Relaxed structures from a DFT study of Ni(acac)2 adsorbed on Al/Ni-terminated NiAl(110) precovered with 1.8 acac per nm²

They can include metastable forms and reference structures, such as a clean host or a free molecule. Learned potentials proposed many of the starting structures, and made any amorphous part.

A slab (Al56C25H35Ni57O10, net moment 1.3 μB), relaxed in rev-vdW-DF2 with the first 56 atoms held:
183
Lattice="14.112 0 0 -4.704 11.6418 0 0 0 27.5" pbc="T T F"
Ni 0 0 6
Ni 7.056 0 6
Al 4.704 0.832 6
Al 11.76 0.832 6
Ni 2.352 1.663 6
Ni 9.408 1.663 6
Al 0 2.495 6
Al 7.056 2.495 6
Ni 4.704 3.326 6
Ni 11.76 3.326 6
Al 2.352 4.158 6
Al 9.408 4.158 6
Ni 0 4.989 6
Ni 7.056 4.989 6
Al -2.352 5.821 6
Al 4.704 5.821 6
Ni 2.352 6.652 6
Ni 9.408 6.652 6
Al 0 7.484 6
Al 7.056 7.484 6
Ni -2.352 8.316 6
Ni 4.704 8.316 6
Al 2.352 9.147 6
Al 9.408 9.147 6
Ni 0 9.979 6
Ni 7.056 9.979 6
Al -2.352 10.81 6
Al 4.704 10.81 6
Ni 3.528 0 8.037
Ni 10.584 0 8.037
Al 1.176 0.832 8.037
Al 8.232 0.832 8.037
Ni 5.88 1.663 8.037
Ni 12.936 1.663 8.037
Al 3.528 2.495 8.037
Al 10.584 2.495 8.037
Ni 1.176 3.326 8.037
Ni 8.232 3.326 8.037
Al -1.176 4.158 8.037
Al 5.88 4.158 8.037
Ni 3.528 4.989 8.037
Ni 10.584 4.989 8.037
Al 1.176 5.821 8.037
Al 8.232 5.821 8.037
Ni -1.176 6.652 8.037
Ni 5.88 6.652 8.037
Al 3.528 7.484 8.037
Al 10.584 7.484 8.037
Ni 1.176 8.316 8.037
Ni 8.232 8.316 8.037
Al -1.176 9.147 8.037
Al 5.88 9.147 8.037
Ni -3.528 9.979 8.037
Ni 3.528 9.979 8.037
Al 1.176 10.81 8.037
Al 8.232 10.81 8.037
Ni 2.35 1.664 10.05
Al 7.07 2.497 10.035
Al 2.349 4.146 10.038
Al 9.418 4.162 10.046
Ni 7.048 4.981 10.048
Al -2.343 5.811 10.023
Ni 9.412 6.651 10.011
Al -0.016 7.468 10.036
Al 7.062 7.496 10.015
Ni -2.361 8.314 10.007
Ni 4.7 8.317 10.036
Al 2.353 9.147 10.046
Al -2.368 10.803 10.018
Ni 7.077 0.005 10.127
Al 4.699 0.825 10.06
Al 11.758 0.832 10.064
Ni 9.415 1.666 10.088
Al -0.021 2.475 10.05
Ni 4.709 3.329 10.099
Ni 11.735 3.296 10.088
Ni 0.018 4.99 10.054
Al 4.714 5.831 10.053
Ni 2.347 6.651 10.102
Al 9.406 9.147 10.07
Ni 0.002 9.986 10.058
Ni 7.081 10.003 10.089
Al 4.731 10.831 10.064
Ni 9.388 11.627 10.071
Ni 5.906 1.677 11.895
Ni 1.18 3.307 11.92
Ni 8.249 3.32 11.928
Ni 3.528 4.975 11.891
Ni 10.616 5.019 11.936
Ni -1.199 6.629 11.946
Ni 5.927 6.682 11.916
Ni 1.157 8.276 11.893
Ni 8.205 8.28 11.95
Ni 3.534 9.982 11.911
Ni -1.229 11.6 11.912
Ni 10.619 0.064 12.024
Ni 12.911 1.606 12.012
Ni -3.498 9.988 11.959
Al -1.151 4.134 12.124
Al 8.258 5.811 12.133
Al 10.582 7.496 12.131
Al -1.192 9.099 12.146
Al 5.87 9.169 12.148
Al 1.159 0.826 12.175
Al 3.524 2.453 12.349
Al 3.561 7.481 12.342
Al 1.161 10.778 12.33
Al 8.262 0.839 12.44
Al 5.91 4.171 12.384
Al 1.171 5.783 12.395
Al 8.266 10.753 12.434
Al 10.578 2.561 12.455
O 0.8 10.632 14.135
O 7.766 0.653 14.213
Ni 11.789 0.852 14.195
O 3.706 2.593 14.181
O 5.924 4.349 14.229
O 1.109 5.858 14.242
O 3.45 7.431 14.182
O 8.053 10.707 14.326
O 10.888 2.68 14.354
H 10.707 5.431 14.568
H 8.963 8.168 14.667
H 1.212 3.224 14.908
H 9.205 4.61 14.956
H 3.689 9.961 14.994
H -1.267 6.75 15.102
H 10.164 9.37 15.132
H 7.886 3.098 15.208
C 3.304 3.315 15.169
C 0.828 6.615 15.243
H 6.109 6.775 15.232
C 2.906 8.007 15.196
H -1.582 11.113 15.225
C 0.532 11.232 15.241
C 7.214 1.117 15.278
C 5.305 4.816 15.256
C 10.229 4.771 15.32
C 11.003 3.494 15.379
C 9.198 8.933 15.432
C 8.13 9.978 15.414
O 10.566 0.263 15.734
O 13.101 1.378 15.698
C 1.947 2.996 15.705
C 4.063 4.358 15.719
C 1.674 7.615 15.74
C 6.027 0.592 15.814
C -0.524 6.406 15.85
C 3.65 9.168 15.766
H 1.855 1.917 15.899
C 7.886 2.272 15.939
C -0.753 10.811 15.893
H -0.714 5.332 15.998
C 6.004 5.946 15.956
H 4.695 8.883 15.963
H -0.793 9.712 15.961
H 8.934 2.009 16.149
H 7.024 5.636 16.234
H 10.217 5.283 16.293
H 9.282 8.454 16.417
C 11.824 3.242 16.466
C 7.276 10.134 16.494
C 12.804 2.211 16.59
H 1.7 3.572 16.606
H 3.637 4.877 16.578
H 1.323 8.173 16.608
C 6.206 11.07 16.612
H 5.664 1.039 16.739
H 3.183 9.568 16.675
H 5.465 6.295 16.846
H -0.667 6.956 16.79
H 7.371 2.594 16.854
H -0.896 11.258 16.885
H 11.747 3.944 17.297
H 7.456 9.481 17.349
H 4.418 11.452 17.749
H 0.267 1.42 17.829
C -0.577 2.114 17.915
C 5.445 11.107 17.923
H -0.222 3.097 18.259
H 5.436 10.135 18.433
H 10.638 0.194 18.593
H 12.841 1.734 18.683

A slab (Al56C25H35Ni57O10, net moment 1.3 μB), relaxed in rev-vdW-DF2 with the first 56 atoms held:
183
Lattice="14.112 0 0 -4.704 11.6418 0 0 0 27.5" pbc="T T F"
Ni 0 0 6
Ni 7.056 0 6
Al 4.704 0.832 6
Al 11.76 0.832 6
Ni 2.352 1.663 6
Ni 9.408 1.663 6
Al 0 2.495 6
Al 7.056 2.495 6
Ni 4.704 3.326 6
Ni 11.76 3.326 6
Al 2.352 4.158 6
Al 9.408 4.158 6
Ni 0 4.989 6
Ni 7.056 4.989 6
Al -2.352 5.821 6
Al 4.704 5.821 6
Ni 2.352 6.652 6
Ni 9.408 6.652 6
Al 0 7.484 6
Al 7.056 7.484 6
Ni -2.352 8.316 6
Ni 4.704 8.316 6
Al 2.352 9.147 6
Al 9.408 9.147 6
Ni 0 9.979 6
Ni 7.056 9.979 6
Al -2.352 10.81 6
Al 4.704 10.81 6
Ni 3.528 0 8.037
Ni 10.584 0 8.037
Al 1.176 0.832 8.037
Al 8.232 0.832 8.037
Ni 5.88 1.663 8.037
Ni 12.936 1.663 8.037
Al 3.528 2.495 8.037
Al 10.584 2.495 8.037
Ni 1.176 3.326 8.037
Ni 8.232 3.326 8.037
Al -1.176 4.158 8.037
Al 5.88 4.158 8.037
Ni 3.528 4.989 8.037
Ni 10.584 4.989 8.037
Al 1.176 5.821 8.037
Al 8.232 5.821 8.037
Ni -1.176 6.652 8.037
Ni 5.88 6.652 8.037
Al 3.528 7.484 8.037
Al 10.584 7.484 8.037
Ni 1.176 8.316 8.037
Ni 8.232 8.316 8.037
Al -1.176 9.147 8.037
Al 5.88 9.147 8.037
Ni -3.528 9.979 8.037
Ni 3.528 9.979 8.037
Al 1.176 10.81 8.037
Al 8.232 10.81 8.037
Ni 2.35 1.664 10.05
Al 7.07 2.497 10.035
Al 2.349 4.146 10.036
Al 9.418 4.162 10.045
Ni 7.048 4.981 10.048
Al -2.343 5.811 10.023
Ni 9.412 6.652 10.011
Al -0.016 7.468 10.035
Al 7.062 7.496 10.014
Ni -2.361 8.314 10.007
Ni 4.7 8.318 10.035
Al 2.353 9.147 10.047
Al -2.369 10.803 10.017
Ni 7.076 0.006 10.127
Al 4.698 0.825 10.059
Al 11.757 0.832 10.065
Ni 9.415 1.667 10.088
Al -0.021 2.475 10.051
Ni 4.709 3.329 10.099
Ni 11.735 3.296 10.088
Ni 0.018 4.99 10.055
Al 4.714 5.83 10.054
Ni 2.347 6.651 10.103
Al 9.406 9.147 10.069
Ni 0.001 9.986 10.058
Ni 7.081 10.003 10.089
Al 4.731 10.832 10.062
Ni 9.387 11.627 10.072
Ni 5.904 1.677 11.895
Ni 1.181 3.309 11.92
Ni 8.25 3.321 11.927
Ni 3.524 4.972 11.891
Ni 10.615 5.019 11.936
Ni -1.2 6.628 11.945
Ni 5.929 6.683 11.916
Ni 1.154 8.274 11.892
Ni 8.205 8.28 11.949
Ni 3.537 9.985 11.911
Ni -1.23 11.601 11.911
Ni 10.617 0.063 12.024
Ni 12.91 1.607 12.013
Ni -3.498 9.988 11.958
Al -1.151 4.134 12.124
Al 8.258 5.812 12.132
Al 10.582 7.496 12.131
Al -1.193 9.099 12.145
Al 5.87 9.169 12.148
Al 1.159 0.827 12.175
Al 3.562 7.483 12.334
Al 1.161 10.778 12.325
Al 8.259 0.84 12.442
Al 3.524 2.453 12.353
Al 5.909 4.171 12.38
Al 1.171 5.784 12.399
Al 8.266 10.754 12.432
Al 10.578 2.56 12.454
O 0.802 10.634 14.129
O 7.761 0.666 14.215
Ni 11.787 0.849 14.196
O 3.695 2.586 14.187
O 5.918 4.338 14.226
O 1.081 5.85 14.246
O 3.425 7.411 14.171
O 8.057 10.708 14.324
O 10.882 2.675 14.353
H 10.702 5.429 14.576
H 8.976 8.169 14.662
H 1.204 3.217 14.925
H 9.197 4.602 14.94
H 3.669 9.954 14.942
H -1.283 6.736 15.144
H 10.17 9.379 15.129
H 7.874 3.103 15.242
C 3.298 3.314 15.173
C 5.298 4.818 15.246
H 6.1 6.777 15.196
C 2.889 8.002 15.18
H -1.586 11.116 15.206
C 0.528 11.232 15.235
C 7.209 1.117 15.285
C 10.215 4.764 15.318
C 0.815 6.606 15.251
C 10.991 3.487 15.38
C 9.207 8.936 15.428
C 8.133 9.975 15.409
O 10.561 0.251 15.732
O 13.091 1.376 15.704
C 1.945 2.995 15.719
C 4.056 4.362 15.712
C 1.663 7.611 15.737
C 3.632 9.174 15.728
C 6.021 0.588 15.815
H 1.855 1.917 15.919
C 5.993 5.958 15.931
C -0.528 6.391 15.878
H 4.678 8.893 15.926
H -0.803 9.711 15.941
C -0.761 10.81 15.878
C 7.882 2.265 15.96
H -0.712 5.316 16.025
H 8.931 2.002 16.16
H 7.013 5.654 16.216
H 10.19 5.271 16.293
H 9.292 8.457 16.413
C 11.807 3.235 16.47
C 7.273 10.121 16.485
C 12.79 2.207 16.597
H 1.702 3.576 16.618
H 3.631 4.888 16.567
H 1.316 8.172 16.606
H 3.167 9.589 16.631
C 6.199 11.053 16.605
H 5.657 1.03 16.742
H 5.452 6.319 16.816
H -0.658 6.936 16.822
H 7.371 2.57 16.883
H -0.91 11.254 16.87
H 11.725 3.936 17.302
H 7.451 9.465 17.338
H 4.417 11.455 17.746
H 0.233 1.398 17.848
C -0.592 2.116 17.922
C 5.434 11.077 17.913
H -0.209 3.096 18.243
H 5.396 10.09 18.395
H 10.646 0.128 18.606
H 12.819 1.772 18.701

A slab (Al56C25H35Ni57O10, net moment 1.3 μB), relaxed in rev-vdW-DF2 with the first 56 atoms held:
183
Lattice="14.112 0 0 -4.704 11.6418 0 0 0 27.5" pbc="T T F"
Ni 0 0 6
Ni 7.056 0 6
Al 4.704 0.832 6
Al 11.76 0.832 6
Ni 2.352 1.663 6
Ni 9.408 1.663 6
Al 0 2.495 6
Al 7.056 2.495 6
Ni 4.704 3.326 6
Ni 11.76 3.326 6
Al 2.352 4.158 6
Al 9.408 4.158 6
Ni 0 4.989 6
Ni 7.056 4.989 6
Al -2.352 5.821 6
Al 4.704 5.821 6
Ni 2.352 6.652 6
Ni 9.408 6.652 6
Al 0 7.484 6
Al 7.056 7.484 6
Ni -2.352 8.316 6
Ni 4.704 8.316 6
Al 2.352 9.147 6
Al 9.408 9.147 6
Ni 0 9.979 6
Ni 7.056 9.979 6
Al -2.352 10.81 6
Al 4.704 10.81 6
Ni 3.528 0 8.037
Ni 10.584 0 8.037
Al 1.176 0.832 8.037
Al 8.232 0.832 8.037
Ni 5.88 1.663 8.037
Ni 12.936 1.663 8.037
Al 3.528 2.495 8.037
Al 10.584 2.495 8.037
Ni 1.176 3.326 8.037
Ni 8.232 3.326 8.037
Al -1.176 4.158 8.037
Al 5.88 4.158 8.037
Ni 3.528 4.989 8.037
Ni 10.584 4.989 8.037
Al 1.176 5.821 8.037
Al 8.232 5.821 8.037
Ni -1.176 6.652 8.037
Ni 5.88 6.652 8.037
Al 3.528 7.484 8.037
Al 10.584 7.484 8.037
Ni 1.176 8.316 8.037
Ni 8.232 8.316 8.037
Al -1.176 9.147 8.037
Al 5.88 9.147 8.037
Ni -3.528 9.979 8.037
Ni 3.528 9.979 8.037
Al 1.176 10.81 8.037
Al 8.232 10.81 8.037
Ni 2.35 1.665 10.049
Al 7.071 2.498 10.034
Al 2.35 4.148 10.039
Al 9.418 4.162 10.045
Ni 7.048 4.981 10.048
Al -2.343 5.811 10.023
Ni 9.411 6.652 10.01
Al -0.016 7.469 10.037
Al 7.061 7.496 10.015
Ni -2.361 8.314 10.008
Ni 4.699 8.318 10.037
Al 2.353 9.148 10.045
Al -2.368 10.804 10.018
Ni 7.076 0.006 10.125
Al 4.699 0.826 10.061
Al 11.758 0.832 10.064
Ni 9.415 1.666 10.088
Al -0.021 2.476 10.05
Ni 4.71 3.329 10.1
Ni 11.735 3.296 10.088
Ni 0.019 4.991 10.053
Al 4.714 5.832 10.051
Ni 2.347 6.652 10.102
Al 9.406 9.147 10.07
Ni 0.002 9.988 10.058
Ni 7.081 10.003 10.089
Al 4.731 10.832 10.063
Ni 9.388 11.628 10.072
Ni 5.91 1.679 11.895
Ni 1.18 3.309 11.921
Ni 8.251 3.321 11.928
Ni 3.533 4.981 11.892
Ni 10.614 5.019 11.935
Ni -1.201 6.629 11.945
Ni 5.925 6.682 11.916
Ni 1.159 8.281 11.893
Ni 8.203 8.28 11.95
Ni 3.533 9.984 11.912
Ni -1.23 11.601 11.912
Ni 10.618 0.064 12.024
Ni 12.911 1.607 12.011
Ni -3.498 9.989 11.958
Al -1.15 4.136 12.123
Al 8.257 5.812 12.133
Al 10.581 7.496 12.13
Al -1.191 9.1 12.145
Al 5.87 9.17 12.148
Al 1.16 0.827 12.175
Al 3.524 2.454 12.345
Al 3.558 7.482 12.35
Al 1.16 10.779 12.331
Al 8.262 0.839 12.444
Al 5.91 4.171 12.388
Al 1.17 5.785 12.39
Al 8.266 10.754 12.433
Al 10.58 2.562 12.456
O 0.813 10.66 14.138
O 7.786 0.675 14.223
Ni 11.794 0.855 14.193
O 3.728 2.608 14.174
O 5.947 4.362 14.233
O 1.141 5.882 14.236
O 3.477 7.465 14.193
O 8.052 10.706 14.323
O 10.895 2.683 14.355
H 10.729 5.438 14.562
H 8.975 8.173 14.675
H 1.227 3.249 14.867
H 9.228 4.622 14.964
H -1.252 6.783 15.035
H 3.719 9.986 15.03
H 10.176 9.384 15.119
H 7.909 3.117 15.231
C 3.316 3.337 15.156
C 0.838 6.648 15.224
H 6.126 6.788 15.244
C 2.921 8.035 15.204
H -1.577 11.169 15.2
C 0.538 11.267 15.238
C 7.231 1.137 15.287
C 5.322 4.829 15.257
C 10.254 4.782 15.319
C 11.025 3.501 15.375
C 9.215 8.945 15.432
C 8.143 9.987 15.416
O 10.582 0.271 15.745
O 13.12 1.381 15.681
C 1.952 3.026 15.676
C 4.075 4.376 15.71
C 1.678 7.649 15.729
C 6.037 0.62 15.815
C -0.527 6.448 15.804
C 3.664 9.187 15.794
H 1.853 1.949 15.878
C -0.759 10.862 15.878
C 7.909 2.285 15.956
H -0.722 5.376 15.96
C 6.021 5.955 15.963
H 4.704 8.893 16.003
H -0.811 9.764 15.952
H 8.956 2.018 16.161
H 7.041 5.645 16.241
H 10.252 5.296 16.29
H 9.311 8.474 16.419
C 11.858 3.252 16.453
C 7.301 10.149 16.504
C 12.834 2.217 16.574
H 1.694 3.611 16.569
H 3.644 4.899 16.565
H 1.315 8.21 16.591
C 6.23 11.084 16.625
H 5.672 1.072 16.738
H -0.69 7.009 16.733
H 3.188 9.582 16.7
H 7.397 2.601 16.875
H 5.482 6.3 16.855
H -0.908 11.316 16.866
H 11.792 3.959 17.282
H 7.49 9.503 17.362
H 0.309 1.43 17.799
H 4.45 11.47 17.772
C -0.538 2.118 17.894
C 5.48 11.13 17.941
H -0.189 3.101 18.242
H 5.477 10.161 18.459
H 10.674 0.224 18.602
H 12.886 1.728 18.663

A slab (Al56C25H35Ni57O10, net moment 1.3 μB), relaxed in rev-vdW-DF2 with the first 56 atoms held:
183
Lattice="14.112 0 0 -4.704 11.6418 0 0 0 27.5" pbc="T T F"
Ni 0 0 6
Ni 7.056 0 6
Al 4.704 0.832 6
Al 11.76 0.832 6
Ni 2.352 1.663 6
Ni 9.408 1.663 6
Al 0 2.495 6
Al 7.056 2.495 6
Ni 4.704 3.326 6
Ni 11.76 3.326 6
Al 2.352 4.158 6
Al 9.408 4.158 6
Ni 0 4.989 6
Ni 7.056 4.989 6
Al -2.352 5.821 6
Al 4.704 5.821 6
Ni 2.352 6.652 6
Ni 9.408 6.652 6
Al 0 7.484 6
Al 7.056 7.484 6
Ni -2.352 8.316 6
Ni 4.704 8.316 6
Al 2.352 9.147 6
Al 9.408 9.147 6
Ni 0 9.979 6
Ni 7.056 9.979 6
Al -2.352 10.81 6
Al 4.704 10.81 6
Ni 3.528 0 8.037
Ni 10.584 0 8.037
Al 1.176 0.832 8.037
Al 8.232 0.832 8.037
Ni 5.88 1.663 8.037
Ni 12.936 1.663 8.037
Al 3.528 2.495 8.037
Al 10.584 2.495 8.037
Ni 1.176 3.326 8.037
Ni 8.232 3.326 8.037
Al -1.176 4.158 8.037
Al 5.88 4.158 8.037
Ni 3.528 4.989 8.037
Ni 10.584 4.989 8.037
Al 1.176 5.821 8.037
Al 8.232 5.821 8.037
Ni -1.176 6.652 8.037
Ni 5.88 6.652 8.037
Al 3.528 7.484 8.037
Al 10.584 7.484 8.037
Ni 1.176 8.316 8.037
Ni 8.232 8.316 8.037
Al -1.176 9.147 8.037
Al 5.88 9.147 8.037
Ni -3.528 9.979 8.037
Ni 3.528 9.979 8.037
Al 1.176 10.81 8.037
Al 8.232 10.81 8.037
Al -0.037 2.466 10.043
Al 7.098 2.503 9.997
Al 2.364 4.143 10.044
Al 9.422 4.16 10.041
Ni 7.058 4.978 10.044
Al 4.741 5.85 9.995
Ni 9.406 6.63 9.987
Al 7.053 7.485 10.025
Ni 4.705 8.334 10.024
Al 9.383 9.121 10.018
Al 2.343 9.151 10.047
Al -2.38 10.817 10.04
Ni 9.353 11.617 10.037
Al 4.693 0.833 10.071
Al 11.744 0.827 10.062
Ni 2.348 1.67 10.085
Ni 9.434 1.675 10.059
Ni 4.737 3.322 10.055
Ni 11.73 3.302 10.081
Ni 0.004 5 10.08
Al -2.314 5.827 10.094
Ni 2.36 6.665 10.069
Al -0.001 7.478 10.126
Ni -2.327 8.319 10.114
Ni -0.02 10.01 10.12
Ni 7.049 9.991 10.099
Al 4.713 10.835 10.057
Ni 7.042 0.006 10.185
Ni 3.72 4.949 11.821
Ni 5.927 1.831 11.852
Ni 1.136 3.283 11.925
Ni 8.239 3.328 11.932
Ni 5.9 6.655 11.944
Ni 8.193 8.287 11.942
Ni 3.575 9.946 11.921
Ni -3.623 9.951 11.892
Ni 10.603 0.041 12.032
Ni 3.394 0.09 11.959
Ni 12.85 1.592 12.022
Ni 10.578 4.966 11.958
Ni 1.071 8.581 12.005
Al 1.077 0.814 12.138
Al -1.183 4.065 12.143
Al 8.252 5.817 12.14
Al 10.524 7.439 12.069
Al 8.275 0.853 12.247
Al 1.327 5.702 12.151
Ni -1.074 6.498 12.209
Al 3.554 7.454 12.217
Al 5.855 9.132 12.198
Al 3.5 2.552 12.323
Al -1.274 9.215 12.251
Al 8.224 10.751 12.448
Al 1.197 10.92 12.373
Al 10.532 2.532 12.515
Al 5.97 4.207 12.534
O 2.276 6.759 13.457
O 6.967 0.322 13.724
O -0.235 11.134 13.653
C 1.221 7.749 13.789
C 0.01 6.896 14.018
O -1.567 8.714 13.996
Ni 11.755 0.785 14.217
O 3.636 2.689 14.177
C -1.28 7.422 14.239
O 10.722 2.554 14.418
O 5.979 4.295 14.396
O 8.114 10.7 14.352
H 1.155 3.569 14.556
H 9.775 4.998 14.601
H 0.213 5.973 14.588
H 8.99 8.119 14.594
H 7.808 2.479 14.831
H 2.578 9.08 14.826
H 2.246 0.095 14.879
C 6.677 0.754 14.947
C -0.337 11.543 14.901
H 10.872 6.872 14.954
C 1.652 8.516 15.023
C 3.191 3.49 15.088
C -2.186 6.753 15.229
H 10.109 9.317 15.239
C 5.281 4.859 15.323
H -1.953 5.685 15.326
H 6.034 6.832 15.252
H 0.869 9.225 15.328
C 8.033 9.845 15.345
C 9.134 8.844 15.422
C 7.682 1.645 15.55
C 1.756 3.336 15.467
C 10.717 3.311 15.492
H 8.678 4 15.534
C 9.697 4.405 15.531
O 10.408 0.043 15.551
C 5.453 0.479 15.551
H 8.665 1.15 15.633
C -1.663 11.374 15.554
H 1.513 2.29 15.701
C 3.972 4.498 15.673
H -1.857 10.299 15.702
O 12.974 1.352 15.767
H 1.834 7.813 15.863
C 5.942 6.022 16.002
H -2.037 7.24 16.213
C 6.981 9.8 16.243
H 1.454 3.995 16.291
H 6.967 5.755 16.301
C 5.844 10.655 16.265
H 9.835 5.053 16.406
H 9.135 8.307 16.38
H 2.993 0.262 16.514
H 7.357 2.039 16.522
C 11.599 3.145 16.546
H 3.496 5.09 16.455
H 5.304 0.847 16.565
C 12.666 2.2 16.643
H 3.813 10.074 16.616
H 5.378 6.392 16.868
H 7.022 9.01 16.994
C 4.708 10.324 17.208
H 11.47 3.822 17.391
H 0.253 1.577 17.808
H 4.46 11.208 17.814
C -0.637 2.206 17.924
H 4.94 9.479 17.869
H -0.344 3.225 18.214
H 12.861 1.797 18.744

A slab (Al56C25H35Ni57O10), relaxed in rev-vdW-DF2 with the first 56 atoms held:
183
Lattice="14.112 0 0 -4.704 11.6418 0 0 0 27.5" pbc="T T F"
Ni 0 0 6
Ni 7.056 0 6
Al 4.704 0.832 6
Al 11.76 0.832 6
Ni 2.352 1.663 6
Ni 9.408 1.663 6
Al 0 2.495 6
Al 7.056 2.495 6
Ni 4.704 3.326 6
Ni 11.76 3.326 6
Al 2.352 4.158 6
Al 9.408 4.158 6
Ni 0 4.989 6
Ni 7.056 4.989 6
Al -2.352 5.821 6
Al 4.704 5.821 6
Ni 2.352 6.652 6
Ni 9.408 6.652 6
Al 0 7.484 6
Al 7.056 7.484 6
Ni -2.352 8.316 6
Ni 4.704 8.316 6
Al 2.352 9.147 6
Al 9.408 9.147 6
Ni 0 9.979 6
Ni 7.056 9.979 6
Al -2.352 10.81 6
Al 4.704 10.81 6
Ni 3.528 0 8.037
Ni 10.584 0 8.037
Al 1.176 0.832 8.037
Al 8.232 0.832 8.037
Ni 5.88 1.663 8.037
Ni 12.936 1.663 8.037
Al 3.528 2.495 8.037
Al 10.584 2.495 8.037
Ni 1.176 3.326 8.037
Ni 8.232 3.326 8.037
Al -1.176 4.158 8.037
Al 5.88 4.158 8.037
Ni 3.528 4.989 8.037
Ni 10.584 4.989 8.037
Al 1.176 5.821 8.037
Al 8.232 5.821 8.037
Ni -1.176 6.652 8.037
Ni 5.88 6.652 8.037
Al 3.528 7.484 8.037
Al 10.584 7.484 8.037
Ni 1.176 8.316 8.037
Ni 8.232 8.316 8.037
Al -1.176 9.147 8.037
Al 5.88 9.147 8.037
Ni -3.528 9.979 8.037
Ni 3.528 9.979 8.037
Al 1.176 10.81 8.037
Al 8.232 10.81 8.037
Ni 9.412 1.661 10.04
Al -0.017 2.482 10.042
Al 7.072 2.503 10.043
Ni 4.704 3.316 10.049
Ni 11.752 3.321 10.027
Ni -0.002 4.995 10.036
Ni 7.07 4.988 10.026
Al 4.726 5.829 10.035
Al 11.743 5.806 10.043
Ni 9.406 6.647 10.039
Al 9.394 9.136 10.043
Al 2.364 9.157 10.048
Ni 7.059 9.976 10.033
Al 4.719 10.816 10.045
Ni 0.006 0.005 10.065
Al 4.715 0.838 10.05
Al 11.754 0.821 10.055
Ni 2.343 1.665 10.107
Al 2.357 4.158 10.06
Al 9.41 4.154 10.071
Ni 2.363 6.654 10.12
Al -0.007 7.477 10.058
Al 7.062 7.487 10.059
Ni -2.35 8.317 10.062
Ni 4.698 8.306 10.075
Ni -0.002 9.983 10.095
Al -2.362 10.801 10.057
Ni 2.349 11.639 10.051
Ni 3.538 0.004 11.903
Ni 5.909 1.676 11.931
Ni 1.154 3.3 11.905
Ni 3.582 5.012 11.908
Ni -1.207 6.619 11.929
Ni 1.192 8.331 11.901
Ni -3.561 9.955 11.935
Ni 3.551 9.993 11.934
Ni 12.921 1.646 11.957
Ni 8.232 3.314 11.991
Ni 10.59 4.982 11.994
Ni 5.891 6.647 11.961
Ni 8.241 8.305 11.992
Ni 5.879 11.637 11.992
Al 8.246 0.83 12.17
Al 10.589 2.491 12.174
Al -1.182 4.13 12.172
Al 5.904 4.166 12.171
Al 8.236 5.809 12.176
Al 10.572 7.464 12.177
Al 5.902 9.15 12.172
Al 8.22 10.795 12.18
Al 1.161 5.779 12.319
Al 1.172 0.794 12.409
Al 3.553 2.499 12.38
Al 3.554 7.494 12.432
Al -1.187 9.122 12.368
Al 1.201 10.815 12.416
O 1.403 5.973 14.13
O 1.234 0.968 14.249
O 3.555 2.635 14.225
O -1.218 9.21 14.207
O 3.617 7.674 14.272
O 1.108 10.851 14.26
H -1.114 6.544 14.757
H 12.895 1.732 14.905
H -3.658 9.79 15.018
C 0.962 6.672 15.123
H 8.2 7.704 15.145
H 6.02 1.679 15.196
C 0.868 1.777 15.186
H 8.681 2.179 15.184
C 2.955 3.177 15.226
H 3.857 5.093 15.166
C -1.563 9.937 15.213
H 7.866 4.379 15.342
C 2.988 8.121 15.304
C 0.495 11.373 15.267
H 10.441 1.96 15.406
H 3.784 10.08 15.366
H 6.886 6.551 15.465
C -0.416 6.359 15.598
C -0.506 1.568 15.74
C 1.677 2.812 15.677
C 1.727 7.677 15.729
C -0.759 10.962 15.738
H -0.504 5.287 15.837
C -2.901 9.639 15.811
C 5.917 0.864 15.938
C 9.512 2.303 15.889
C 3.708 4.283 15.904
C 7.767 7.034 15.908
H 13.477 0.518 16.047
C 8.703 4.689 15.967
C 3.696 9.214 16.048
H -2.967 8.583 16.119
H 6.936 0.55 16.21
H 4.711 3.929 16.193
C 9.661 3.734 16.326
C 8.803 6.034 16.343
H 4.722 8.897 16.289
H 1.27 3.393 16.505
H -0.715 6.963 16.46
H -0.756 2.244 16.568
H 1.294 8.171 16.599
H -1.162 11.509 16.591
H -3.134 10.281 16.671
H 5.391 1.238 16.826
H 9.351 1.664 16.773
H 3.185 4.682 16.783
H 7.469 7.656 16.765
O 10.704 3.967 17.039
O 9.759 6.526 17.049
H 3.172 9.515 16.964
Ni 11.186 5.594 17.735
O -1.494 4.663 18.441
O -2.409 7.241 18.392
H -0.844 9.481 18.425
H 0.891 3.599 18.732
C -1.33 7.491 19.038
C -0.525 5.169 19.112
C -0.384 6.53 19.415
C -1.109 8.947 19.353
C 0.501 4.172 19.586
H -2.04 9.393 19.731
H 0.491 6.851 19.978
H 1.333 4.657 20.11
H -0.304 9.092 20.084
H 0.019 3.45 20.263
